Relaxed structures from a DFT study of hexafluorobutadiene adsorbed on bare NiAl(110)

They can include metastable forms and reference structures, such as a clean host or a free molecule. Learned potentials proposed many of the starting structures, and made any amorphous part.

A slab (Al32C4F6Ni32), relaxed in r2SCAN+rVV10 with the first 32 atoms held:
74
Lattice="11.4299 0 0 -5.7149 8.0822 0 0 0 27" pbc="T T F"
Al 1.429 0 5
Al 4.286 0 5
Al 7.144 0 5
Al 10.001 0 5
Ni 0 2.021 5
Ni 2.857 2.021 5
Ni 5.715 2.021 5
Ni 8.572 2.021 5
Al -1.429 4.041 5
Al 1.429 4.041 5
Al 4.286 4.041 5
Al 7.144 4.041 5
Ni -2.857 6.062 5
Ni 0 6.062 5
Ni 2.857 6.062 5
Ni 5.715 6.062 5
Ni 0 0 7.021
Ni 2.857 0 7.021
Ni 5.715 0 7.021
Ni 8.572 0 7.021
Al -1.429 2.021 7.021
Al 1.429 2.021 7.021
Al 4.286 2.021 7.021
Al 7.144 2.021 7.021
Ni -2.857 4.041 7.021
Ni 0 4.041 7.021
Ni 2.857 4.041 7.021
Ni 5.715 4.041 7.021
Al -4.286 6.062 7.021
Al -1.429 6.062 7.021
Al 1.429 6.062 7.021
Al 4.286 6.062 7.021
Al 4.303 0.02 9.007
Al 7.114 0.006 8.98
Al 9.997 -0.001 9.016
Ni 8.559 2.016 9.014
Ni 5.704 2.075 9.013
Al -1.404 4.017 9.008
Al 1.43 4.04 9.014
Al 4.285 4.049 9.045
Al 7.143 4.066 9.036
Ni -0.013 6.061 9.03
Ni 2.831 6.075 8.999
Ni 5.698 6.064 9.043
Ni 0.06 1.968 9.097
Ni 2.837 2.027 9.062
Ni -2.792 6.047 9.116
Al -4.279 8.062 9.055
Ni 2.94 0.018 10.882
Ni 8.462 0.011 10.856
Ni -2.773 3.97 10.882
Ni 0.024 4.017 10.894
Ni 2.83 4.033 10.908
Ni 0.013 8.08 10.9
Ni 5.737 4.084 11.043
Ni 5.641 8.005 11.005
Al -1.419 2.01 11.068
Al 4.319 2.044 11.137
Al 7.107 1.995 11.072
Al 1.419 6.044 11.147
Al 4.197 6.049 11.115
Al -4.255 6.111 11.08
Al 1.435 1.983 11.427
Al -1.363 6.056 11.384
C 6.64 4.821 12.657
C 4.992 7.562 12.738
F -1.8 6.03 13.009
F 1.475 1.949 13.102
F 7.637 3.932 13.116
F 9.837 0.454 13.241
C 6.135 5.518 13.731
C 5.246 6.65 13.738
F 6.504 5.156 14.95
F 4.68 6.844 14.929

A slab (Al32C4F6Ni32), relaxed in r2SCAN+rVV10 with the first 32 atoms held:
74
Lattice="11.4299 0 0 -5.7149 8.0822 0 0 0 27" pbc="T T F"
Al 1.429 0 5
Al 4.286 0 5
Al 7.144 0 5
Al 10.001 0 5
Ni 0 2.021 5
Ni 2.857 2.021 5
Ni 5.715 2.021 5
Ni 8.572 2.021 5
Al -1.429 4.041 5
Al 1.429 4.041 5
Al 4.286 4.041 5
Al 7.144 4.041 5
Ni -2.857 6.062 5
Ni 0 6.062 5
Ni 2.857 6.062 5
Ni 5.715 6.062 5
Ni 0 0 7.021
Ni 2.857 0 7.021
Ni 5.715 0 7.021
Ni 8.572 0 7.021
Al -1.429 2.021 7.021
Al 1.429 2.021 7.021
Al 4.286 2.021 7.021
Al 7.144 2.021 7.021
Ni -2.857 4.041 7.021
Ni 0 4.041 7.021
Ni 2.857 4.041 7.021
Ni 5.715 4.041 7.021
Al -4.286 6.062 7.021
Al -1.429 6.062 7.021
Al 1.429 6.062 7.021
Al 4.286 6.062 7.021
Al 1.427 0 9.044
Al 4.286 0 9.044
Al 7.145 0 9.044
Al 10.001 0 9.045
Ni 0.001 2.021 9.012
Ni 2.857 2.02 9.014
Ni 5.715 2.02 9.014
Ni 8.573 2.021 9.013
Al -1.429 4.043 9.041
Al 1.429 4.041 9.041
Al 4.286 4.04 9.041
Al 7.144 4.041 9.04
Ni -2.857 6.063 9.014
Ni 0 6.063 9.014
Ni 2.857 6.062 9.012
Ni 5.715 6.062 9.012
Ni 2.855 0 10.95
Ni 5.717 0.001 10.949
Ni -2.858 4.042 10.945
Ni 0.001 4.043 10.946
Ni 2.856 4.04 10.946
Ni 5.715 4.041 10.945
Ni 8.573 0.002 10.955
Ni 11.429 -0.001 10.956
Al -1.428 2.026 11.133
Al 1.428 2.022 11.14
Al 4.286 2.02 11.144
Al 7.144 2.023 11.138
Al -1.429 6.063 11.144
Al 1.429 6.061 11.14
Al 4.285 6.056 11.133
Al 7.143 6.059 11.138
F 9.664 1.75 14.393
F 4.601 6.335 14.392
C 8.128 0.055 14.478
C 9.413 0.43 14.45
F 7.143 0.921 14.468
F 1.988 6.901 14.548
F -4.308 7.164 14.469
C 4.851 7.654 14.451
C -5.293 8.03 14.48
F 0.846 1.184 14.551

A slab (Al32C4F6Ni32), relaxed in r2SCAN+rVV10 with the first 32 atoms held:
74
Lattice="11.4299 0 0 -5.7149 8.0822 0 0 0 27" pbc="T T F"
Al 1.429 0 5
Al 4.286 0 5
Al 7.144 0 5
Al 10.001 0 5
Ni 0 2.021 5
Ni 2.857 2.021 5
Ni 5.715 2.021 5
Ni 8.572 2.021 5
Al -1.429 4.041 5
Al 1.429 4.041 5
Al 4.286 4.041 5
Al 7.144 4.041 5
Ni -2.857 6.062 5
Ni 0 6.062 5
Ni 2.857 6.062 5
Ni 5.715 6.062 5
Ni 0 0 7.021
Ni 2.857 0 7.021
Ni 5.715 0 7.021
Ni 8.572 0 7.021
Al -1.429 2.021 7.021
Al 1.429 2.021 7.021
Al 4.286 2.021 7.021
Al 7.144 2.021 7.021
Ni -2.857 4.041 7.021
Ni 0 4.041 7.021
Ni 2.857 4.041 7.021
Ni 5.715 4.041 7.021
Al -4.286 6.062 7.021
Al -1.429 6.062 7.021
Al 1.429 6.062 7.021
Al 4.286 6.062 7.021
Al 7.19 0.002 8.987
Al 10.002 0.001 8.978
Ni -0.017 2.041 8.982
Ni 8.604 2.045 8.98
Al 1.432 4.04 8.989
Al 4.291 4.005 9.048
Al 7.143 4.04 9.041
Al -1.435 4.076 9.048
Ni 2.875 6.044 8.982
Ni 5.682 6.039 8.978
Al -4.334 8.08 8.988
Ni 2.868 1.996 9.116
Ni 5.7 1.994 9.121
Ni -2.847 6.087 9.125
Ni -0.011 6.08 9.123
Al -1.429 8.08 9.11
Ni 2.787 4.019 10.895
Ni 0.084 4.056 10.89
Ni 2.949 8.08 10.896
Ni 5.624 8.075 10.899
Ni 5.978 0.003 10.982
Ni 5.743 4.021 10.953
Ni 8.538 4.049 10.956
Ni -3.123 8.075 10.997
Al -1.413 2.029 11.102
Al 1.332 2.025 11.126
Al 7.265 2.026 11.09
Al 1.532 6.05 11.129
Al 4.272 6.042 11.111
Al 7.015 6.048 11.094
Al 4.271 1.772 11.308
Al -1.405 6.294 11.306
F 4.576 2.835 12.624
F -1.72 5.161 12.572
C -2.113 8.044 12.601
C -0.725 7.981 12.661
F -2.806 7.986 13.768
F 1.139 7.129 13.877
C 0.028 7.914 13.889
C 5.537 0.509 15.026
F 4.557 1.347 15.222
F 6.334 0.43 16.063

A slab (Al32C4F6Ni32), relaxed in r2SCAN+rVV10 with the first 32 atoms held:
74
Lattice="11.4299 0 0 -5.7149 8.0822 0 0 0 27" pbc="T T F"
Al 1.429 0 5
Al 4.286 0 5
Al 7.144 0 5
Al 10.001 0 5
Ni 0 2.021 5
Ni 2.857 2.021 5
Ni 5.715 2.021 5
Ni 8.572 2.021 5
Al -1.429 4.041 5
Al 1.429 4.041 5
Al 4.286 4.041 5
Al 7.144 4.041 5
Ni -2.857 6.062 5
Ni 0 6.062 5
Ni 2.857 6.062 5
Ni 5.715 6.062 5
Ni 0 0 7.021
Ni 2.857 0 7.021
Ni 5.715 0 7.021
Ni 8.572 0 7.021
Al -1.429 2.021 7.021
Al 1.429 2.021 7.021
Al 4.286 2.021 7.021
Al 7.144 2.021 7.021
Ni -2.857 4.041 7.021
Ni 0 4.041 7.021
Ni 2.857 4.041 7.021
Ni 5.715 4.041 7.021
Al -4.286 6.062 7.021
Al -1.429 6.062 7.021
Al 1.429 6.062 7.021
Al 4.286 6.062 7.021
Al 1.408 0.006 9.024
Al 4.245 0 8.961
Ni -0.008 2.025 8.988
Ni 5.71 2.005 9.039
Ni 8.608 2.003 9.022
Ni 2.853 2.062 9.043
Al -1.416 4.045 8.983
Al 1.43 4.041 9.045
Al 7.16 4.019 9.012
Ni 0.001 6.066 9.012
Al 1.445 8.078 9.032
Al 4.304 8.068 9.012
Al 4.283 4.045 9.067
Ni 5.741 6.025 9.141
Ni -2.887 6.059 9.05
Ni 2.855 6.065 9.105
Ni -0.13 8.064 10.79
Ni 8.67 0.043 10.924
Ni -2.771 4.015 10.869
Ni -0.055 4.029 10.915
Ni 5.823 4.069 10.947
Ni -2.868 8.077 10.876
Ni 5.69 8.066 10.925
Ni 2.793 4.064 11.031
Al 4.229 1.944 11.127
Al 1.39 2.01 11.129
Al 7.197 2.015 11.098
Al -1.441 6.045 11.108
Al 1.331 6.03 11.138
Al -1.39 2.012 11.17
Al 4.276 6.045 11.208
Al -4.254 6.07 11.363
C 5.332 2.88 12.468
F 1.771 7.074 12.464
C 3.725 4.715 12.804
F 6.561 2.223 12.987
F -3.969 6.209 13.017
C 5.046 4.091 13.065
C 2.924 4.694 13.897
F 1.684 5.076 13.977
F 5.757 4.528 14.099
F 3.289 4.206 15.058

A slab (Al32C4F6Ni32), relaxed in rev-vdW-DF2 with the first 32 atoms held:
74
Lattice="11.5225 0 0 -5.7612 8.1476 0 0 0 27.2187" pbc="T T F"
Al 1.441 0 5.04
Al 4.321 0 5.04
Al 7.202 0 5.04
Al 10.082 0 5.04
Ni 0 2.037 5.04
Ni 2.88 2.037 5.04
Ni 5.761 2.037 5.04
Ni 8.641 2.037 5.04
Al -1.441 4.074 5.04
Al 1.441 4.074 5.04
Al 4.321 4.074 5.04
Al 7.202 4.074 5.04
Ni -2.88 6.111 5.04
Ni 0 6.111 5.04
Ni 2.88 6.111 5.04
Ni 5.761 6.111 5.04
Ni 0 0 7.078
Ni 2.88 0 7.078
Ni 5.761 0 7.078
Ni 8.641 0 7.078
Al -1.441 2.037 7.078
Al 1.441 2.037 7.078
Al 4.321 2.037 7.078
Al 7.202 2.037 7.078
Ni -2.88 4.074 7.078
Ni 0 4.074 7.078
Ni 2.88 4.074 7.078
Ni 5.761 4.074 7.078
Al -4.321 6.111 7.078
Al -1.441 6.111 7.078
Al 1.441 6.111 7.078
Al 4.321 6.111 7.078
Al 1.44 0 9.118
Al 4.321 0 9.12
Al 7.203 0.001 9.119
Al 10.083 0 9.119
Ni 0.001 2.037 9.081
Ni 2.881 2.037 9.083
Ni 5.761 2.036 9.083
Ni 8.642 2.037 9.081
Al -1.439 4.075 9.117
Al 1.441 4.074 9.117
Al 4.321 4.073 9.117
Al 7.202 4.074 9.116
Ni -2.88 6.112 9.083
Ni 0.001 6.112 9.083
Ni 2.88 6.111 9.082
Ni 5.761 6.111 9.081
Ni 0.001 -0.001 11.045
Ni 2.879 0 11.041
Ni 5.763 0.001 11.042
Ni 8.644 0.002 11.045
Ni -2.88 4.075 11.038
Ni 0.002 4.076 11.039
Ni 2.88 4.073 11.039
Ni 5.762 4.073 11.038
Al -1.438 2.042 11.234
Al 1.44 2.038 11.242
Al 4.321 2.037 11.245
Al 7.203 2.039 11.24
Al -4.32 6.109 11.237
Al -1.44 6.112 11.245
Al 1.442 6.111 11.244
Al 4.321 6.107 11.235
F 9.956 1.785 14.522
F 4.703 6.391 14.537
C 9.651 0.469 14.617
F -4.249 7.114 14.617
C 5.011 7.707 14.611
C 8.345 0.148 14.68
F 1.037 1.107 14.746
F 7.388 1.061 14.656
C -5.204 8.028 14.65
F 2.106 7.07 14.798

A slab (Al32C4F6Ni32), relaxed in vdW-DF2 with the first 32 atoms held:
74
Lattice="11.7522 0 0 -5.8761 8.3101 0 0 0 27.7614" pbc="T T F"
Al 1.469 0 5.141
Al 4.407 0 5.141
Al 7.346 0 5.141
Al 10.283 0 5.141
Ni 0 2.078 5.141
Ni 2.938 2.078 5.141
Ni 5.876 2.078 5.141
Ni 8.814 2.078 5.141
Al -1.469 4.155 5.141
Al 1.469 4.155 5.141
Al 4.407 4.155 5.141
Al 7.346 4.155 5.141
Ni -2.938 6.233 5.141
Ni 0 6.233 5.141
Ni 2.938 6.233 5.141
Ni 5.876 6.233 5.141
Ni 0 0 7.219
Ni 2.938 0 7.219
Ni 5.876 0 7.219
Ni 8.814 0 7.219
Al -1.469 2.078 7.219
Al 1.469 2.078 7.219
Al 4.407 2.078 7.219
Al 7.346 2.078 7.219
Ni -2.938 4.155 7.219
Ni 0 4.155 7.219
Ni 2.938 4.155 7.219
Ni 5.876 4.155 7.219
Al -4.407 6.233 7.219
Al -1.469 6.233 7.219
Al 1.469 6.233 7.219
Al 4.407 6.233 7.219
Al 1.469 0 9.312
Al 4.407 0 9.314
Al 7.344 0 9.312
Al 10.283 0 9.311
Ni 0.001 2.078 9.251
Ni 2.938 2.077 9.254
Ni 5.876 2.077 9.253
Ni 8.814 2.078 9.251
Al -1.469 4.156 9.311
Al 1.469 4.155 9.311
Al 4.407 4.154 9.311
Al 7.345 4.155 9.31
Ni -2.938 6.234 9.253
Ni 0 6.233 9.253
Ni 2.937 6.233 9.251
Ni 5.876 6.233 9.251
Ni 2.936 0 11.282
Ni 5.878 0 11.282
Ni 8.814 0.001 11.28
Ni -2.939 4.157 11.278
Ni 0.001 4.157 11.279
Ni 2.936 4.153 11.279
Ni 5.876 4.154 11.278
Ni 5.875 8.309 11.281
Al -1.468 2.082 11.466
Al 1.467 2.078 11.479
Al 4.407 2.077 11.48
Al 7.345 2.08 11.473
Al -1.469 6.234 11.48
Al 1.471 6.233 11.478
Al 4.406 6.228 11.465
Al 7.344 6.231 11.474
F 4.606 6.514 14.947
C 9.674 0.45 15.037
F 7.403 1.073 15.022
F 9.994 1.785 14.953
F -4.556 7.227 15.032
C 4.925 7.849 15.039
C 8.365 0.143 15.073
C -5.519 8.156 15.081
F 0.857 1.083 15.178
F 1.989 7.216 15.163

A slab (Al32C4F6Ni32), relaxed in rev-vdW-DF2 with the first 32 atoms held:
74
Lattice="11.5225 0 0 -5.7612 8.1476 0 0 0 27.2187" pbc="T T F"
Al 1.441 0 5.04
Al 4.321 0 5.04
Al 7.202 0 5.04
Al 10.082 0 5.04
Ni 0 2.037 5.04
Ni 2.88 2.037 5.04
Ni 5.761 2.037 5.04
Ni 8.641 2.037 5.04
Al -1.441 4.074 5.04
Al 1.441 4.074 5.04
Al 4.321 4.074 5.04
Al 7.202 4.074 5.04
Ni -2.88 6.111 5.04
Ni 0 6.111 5.04
Ni 2.88 6.111 5.04
Ni 5.761 6.111 5.04
Ni 0 0 7.078
Ni 2.88 0 7.078
Ni 5.761 0 7.078
Ni 8.641 0 7.078
Al -1.441 2.037 7.078
Al 1.441 2.037 7.078
Al 4.321 2.037 7.078
Al 7.202 2.037 7.078
Ni -2.88 4.074 7.078
Ni 0 4.074 7.078
Ni 2.88 4.074 7.078
Ni 5.761 4.074 7.078
Al -4.321 6.111 7.078
Al -1.441 6.111 7.078
Al 1.441 6.111 7.078
Al 4.321 6.111 7.078
Ni 5.77 2.021 9.048
Al 4.281 4.047 9.047
Al 7.243 0.014 9.059
Al 10.059 0.019 9.067
Ni 0.016 2.066 9.139
Ni 8.649 2.095 9.098
Al -1.448 4.094 9.13
Al 1.458 4.071 9.095
Al 7.211 4.1 9.12
Ni -2.884 6.109 9.148
Ni 0.04 6.131 9.075
Ni 2.886 6.116 9.065
Al -4.331 8.121 9.124
Al -1.445 8.144 9.105
Ni 2.821 1.973 9.196
Ni 5.726 6.1 9.212
Ni 5.886 0.018 10.945
Ni 11.43 0.112 10.93
Ni 5.657 3.978 10.902
Ni 8.654 0.013 11.013
Ni 0.058 4.087 10.99
Ni 2.913 4.071 11.001
Ni -2.869 8.054 11.1
Al 4.326 2.002 11.189
Al 7.212 2.042 11.187
Al -1.482 2.098 11.233
Ni -2.918 4.148 11.16
Al -1.321 6.112 11.172
Al 1.493 6.103 11.272
Al 4.28 6.114 11.351
Al 7.08 6.112 11.392
Al 1.458 2.038 11.528
F 5.615 6.203 12.678
C -2.257 7.38 12.798
C -3.247 5.07 12.96
F 1.31 1.968 13.216
C -2.377 6.152 13.432
F 4.275 0.112 13.534
F 6.775 3.396 13.755
C 7.584 4.433 13.935
F -1.701 5.956 14.584
F 7.581 4.751 15.215

A slab (Al32C4F6Ni32), relaxed in vdW-DF2 with the first 32 atoms held:
74
Lattice="11.7522 0 0 -5.8761 8.3101 0 0 0 27.7614" pbc="T T F"
Al 1.469 0 5.141
Al 4.407 0 5.141
Al 7.346 0 5.141
Al 10.283 0 5.141
Ni 0 2.078 5.141
Ni 2.938 2.078 5.141
Ni 5.876 2.078 5.141
Ni 8.814 2.078 5.141
Al -1.469 4.155 5.141
Al 1.469 4.155 5.141
Al 4.407 4.155 5.141
Al 7.346 4.155 5.141
Ni -2.938 6.233 5.141
Ni 0 6.233 5.141
Ni 2.938 6.233 5.141
Ni 5.876 6.233 5.141
Ni 0 0 7.219
Ni 2.938 0 7.219
Ni 5.876 0 7.219
Ni 8.814 0 7.219
Al -1.469 2.078 7.219
Al 1.469 2.078 7.219
Al 4.407 2.078 7.219
Al 7.346 2.078 7.219
Ni -2.938 4.155 7.219
Ni 0 4.155 7.219
Ni 2.938 4.155 7.219
Ni 5.876 4.155 7.219
Al -4.407 6.233 7.219
Al -1.469 6.233 7.219
Al 1.469 6.233 7.219
Al 4.407 6.233 7.219
Al 7.372 0.004 9.226
Ni 5.881 2.074 9.223
Ni 8.818 2.09 9.207
Al 10.264 0.008 9.262
Ni 2.895 2.032 9.32
Ni 0.028 2.081 9.308
Al -1.454 4.148 9.255
Al 4.383 4.146 9.253
Al 1.461 4.162 9.277
Al 7.347 4.165 9.3
Ni 2.95 6.231 9.27
Ni -0.012 6.257 9.267
Al -1.46 8.308 9.28
Ni -2.936 6.224 9.374
Ni 5.851 6.229 9.355
Al -4.397 8.286 9.353
Ni 8.777 0.023 11.203
Ni 6.034 0.08 11.159
Ni -2.861 4.141 11.197
Ni -0.008 4.153 11.229
Ni 2.914 4.17 11.199
Ni 5.804 4.16 11.182
Ni 5.766 8.305 11.184
Ni 3.062 0.078 11.291
Al 7.377 2.143 11.441
Al 4.432 2.15 11.406
Al 1.455 6.228 11.449
Al 10.247 2.074 11.461
Al -1.412 6.209 11.517
Al 7.281 6.198 11.589
Al 1.473 2.104 11.774
Al 4.313 6.248 11.809
C -2.092 7.552 13.025
F 1.345 1.89 13.458
F 4.301 6.367 13.508
F 4.826 0.007 13.648
C -4.055 6.157 13.583
C -2.973 7.021 13.957
F 6.168 4.447 14.191
C 7.082 5.382 14.497
F -2.737 7.28 15.269
F 7.28 5.366 15.818
